Relaxed surfaces of HfCuPt7 (P312)

Miller indices refer to the conventional cell with roughly a = 4.8 Å, c = 6.9 Å. A slab's termination, or an adsorbate's site, needn't be the most stable one. Unless it was free, the lattice is the bulk crystal's, which may come from another functional.

A (0001) slab (2 Cu, 2 Hf and 14 Pt atoms), relaxed in r2SCAN:
18
Lattice="4.8403 0 0 -2.4202 4.1918 0 0 0 26.2302" pbc="T T F"
Pt 0.781 1.415 7.519
Pt -1.585 2.808 7.519
Pt 0.804 4.16 7.519
Hf 0 0 9.698
Pt 2.42 1.397 9.717
Cu 0 2.795 9.745
Pt -0.784 1.399 11.926
Pt 1.601 2.813 11.926
Pt -0.817 4.172 11.926
Pt 0.784 1.399 14.304
Pt -1.601 2.813 14.304
Pt 0.817 4.172 14.304
Hf 0 0 16.532
Pt 2.42 1.397 16.513
Cu 0 2.795 16.485
Pt -0.781 1.415 18.711
Pt 1.585 2.808 18.711
Pt -0.804 4.16 18.711

A (0001) slab with H added as an adsorbate (6 Cu, 1 H, 6 Hf and 42 Pt atoms), relaxed in r2SCAN with the first 27 atoms held:
55
Lattice="0 8.3837 0 -7.2605 4.1918 0 0 0 26.2302" pbc="T T F"
Pt -1.585 2.808 6.269
Pt -4.036 4.16 6.269
Pt -6.48 5.607 6.269
Pt -1.639 5.607 6.269
Pt -4.005 7 6.269
Pt -6.456 8.352 6.269
Pt -1.616 8.352 6.269
Pt -4.06 9.799 6.269
Pt -6.425 11.192 6.269
Hf 0 0 8.448
Hf -2.42 4.192 8.448
Hf -4.84 8.384 8.448
Pt -2.42 1.397 8.467
Cu -4.84 2.795 8.495
Cu 0 2.795 8.495
Pt -4.84 5.589 8.467
Pt 0 5.589 8.467
Cu -2.42 6.986 8.495
Pt -0.784 1.399 10.676
Pt -3.239 2.813 10.676
Pt -5.657 4.172 10.676
Pt -0.817 4.172 10.676
Pt -3.204 5.591 10.676
Pt -5.66 7.005 10.676
Pt -0.819 7.005 10.676
Pt -3.237 8.363 10.676
Pt -5.625 9.782 10.676
Pt -1.602 2.812 13.057
Pt -4.024 4.173 13.057
Pt -6.478 5.59 13.063
Pt -1.634 5.59 13.057
Pt -4.021 7.004 13.058
Pt -6.445 8.364 13.058
Pt -1.602 8.362 13.063
Pt -4.055 9.783 13.058
Pt -6.441 11.199 13.063
Cu -4.842 2.796 15.247
Cu 0 2.792 15.247
Cu -2.418 6.988 15.247
Hf 0 0 15.302
Pt -2.408 1.4 15.264
Hf -2.42 4.192 15.284
Pt -4.844 5.578 15.264
Pt -0.008 5.598 15.264
Hf -4.84 8.384 15.283
Pt -0.797 1.426 17.522
Pt -3.255 2.811 17.474
Pt -5.627 4.169 17.522
Pt -0.807 4.16 17.474
Pt -3.199 5.605 17.474
Pt -5.666 7.016 17.477
Pt -0.837 6.981 17.522
Pt -3.243 8.353 17.477
Pt -5.612 9.782 17.477
H 0 0 18.436

A (0001) slab with H added as an adsorbate (6 Cu, 1 H, 6 Hf and 42 Pt atoms), relaxed in r2SCAN with the first 27 atoms held:
55
Lattice="0 8.3837 0 -7.2605 4.1918 0 0 0 26.2302" pbc="T T F"
Pt -1.585 2.808 6.269
Pt -4.036 4.16 6.269
Pt -6.48 5.607 6.269
Pt -1.639 5.607 6.269
Pt -4.005 7 6.269
Pt -6.456 8.352 6.269
Pt -1.616 8.352 6.269
Pt -4.06 9.799 6.269
Pt -6.425 11.192 6.269
Hf 0 0 8.448
Hf -2.42 4.192 8.448
Hf -4.84 8.384 8.448
Pt -2.42 1.397 8.467
Cu -4.84 2.795 8.495
Cu 0 2.795 8.495
Pt -4.84 5.589 8.467
Pt 0 5.589 8.467
Cu -2.42 6.986 8.495
Pt -0.784 1.399 10.676
Pt -3.239 2.813 10.676
Pt -5.657 4.172 10.676
Pt -0.817 4.172 10.676
Pt -3.204 5.591 10.676
Pt -5.66 7.005 10.676
Pt -0.819 7.005 10.676
Pt -3.237 8.363 10.676
Pt -5.625 9.782 10.676
Pt -1.602 2.815 13.055
Pt -4.027 4.175 13.061
Pt -6.474 5.592 13.057
Pt -1.637 5.593 13.059
Pt -4.021 7.01 13.066
Pt -6.441 8.364 13.063
Pt -1.603 8.366 13.059
Pt -4.058 9.783 13.063
Pt -6.442 11.197 13.057
Cu -7.258 6.987 15.244
Cu -2.422 6.986 15.242
Cu -4.842 11.176 15.248
Hf 0 0 15.285
Pt -2.421 1.4 15.262
Hf -2.418 4.193 15.283
Pt -4.858 5.605 15.269
Hf -4.843 8.387 15.31
Pt -7.244 9.784 15.261
Pt -0.772 1.404 17.478
Pt -3.239 2.81 17.485
Pt -5.639 4.149 17.469
Pt -0.828 4.152 17.469
Pt -3.186 5.594 17.476
Pt -5.65 6.987 17.538
Pt -0.823 6.998 17.481
Pt -3.188 8.353 17.479
Pt -5.62 9.805 17.548
H -5.477 8.364 18.59

A (0001) slab with OH added as an adsorbate (6 Cu, 1 H, 6 Hf, 1 O and 42 Pt atoms), relaxed in r2SCAN with the first 27 atoms held:
56
Lattice="0 8.3837 0 -7.2605 4.1918 0 0 0 26.2302" pbc="T T F"
Pt -1.585 2.808 6.269
Pt -4.036 4.16 6.269
Pt -6.48 5.607 6.269
Pt -1.639 5.607 6.269
Pt -4.005 7 6.269
Pt -6.456 8.352 6.269
Pt -1.616 8.352 6.269
Pt -4.06 9.799 6.269
Pt -6.425 11.192 6.269
Hf 0 0 8.448
Hf -2.42 4.192 8.448
Hf -4.84 8.384 8.448
Pt -2.42 1.397 8.467
Cu -4.84 2.795 8.495
Cu 0 2.795 8.495
Pt -4.84 5.589 8.467
Pt 0 5.589 8.467
Cu -2.42 6.986 8.495
Pt -0.784 1.399 10.676
Pt -3.239 2.813 10.676
Pt -5.657 4.172 10.676
Pt -0.817 4.172 10.676
Pt -3.204 5.591 10.676
Pt -5.66 7.005 10.676
Pt -0.819 7.005 10.676
Pt -3.237 8.363 10.676
Pt -5.625 9.782 10.676
Pt -1.595 2.821 13.054
Pt -4.017 4.175 13.053
Pt -6.474 5.592 13.057
Pt -1.617 5.596 13.076
Pt -4.013 7.007 13.061
Pt -6.436 8.366 13.059
Pt -1.596 8.368 13.059
Pt -4.051 9.783 13.052
Pt -6.435 11.198 13.059
Cu -0.003 2.807 15.23
Cu -2.417 6.993 15.244
Cu -4.847 11.178 15.25
Pt -2.425 1.407 15.254
Hf -7.258 4.202 15.289
Hf -2.425 4.196 15.287
Pt -4.841 5.592 15.26
Hf -4.833 8.394 15.297
Pt -7.203 9.797 15.291
Pt -0.807 1.421 17.477
Pt -3.273 2.84 17.452
Pt -5.672 4.194 17.485
Pt -0.843 4.167 17.472
Pt -3.223 5.616 17.483
Pt -5.702 6.992 17.464
Pt -0.867 7.027 17.479
Pt -3.243 8.358 17.467
Pt -5.697 9.803 17.536
O -5.032 9.811 19.443
H -5.156 8.927 19.809
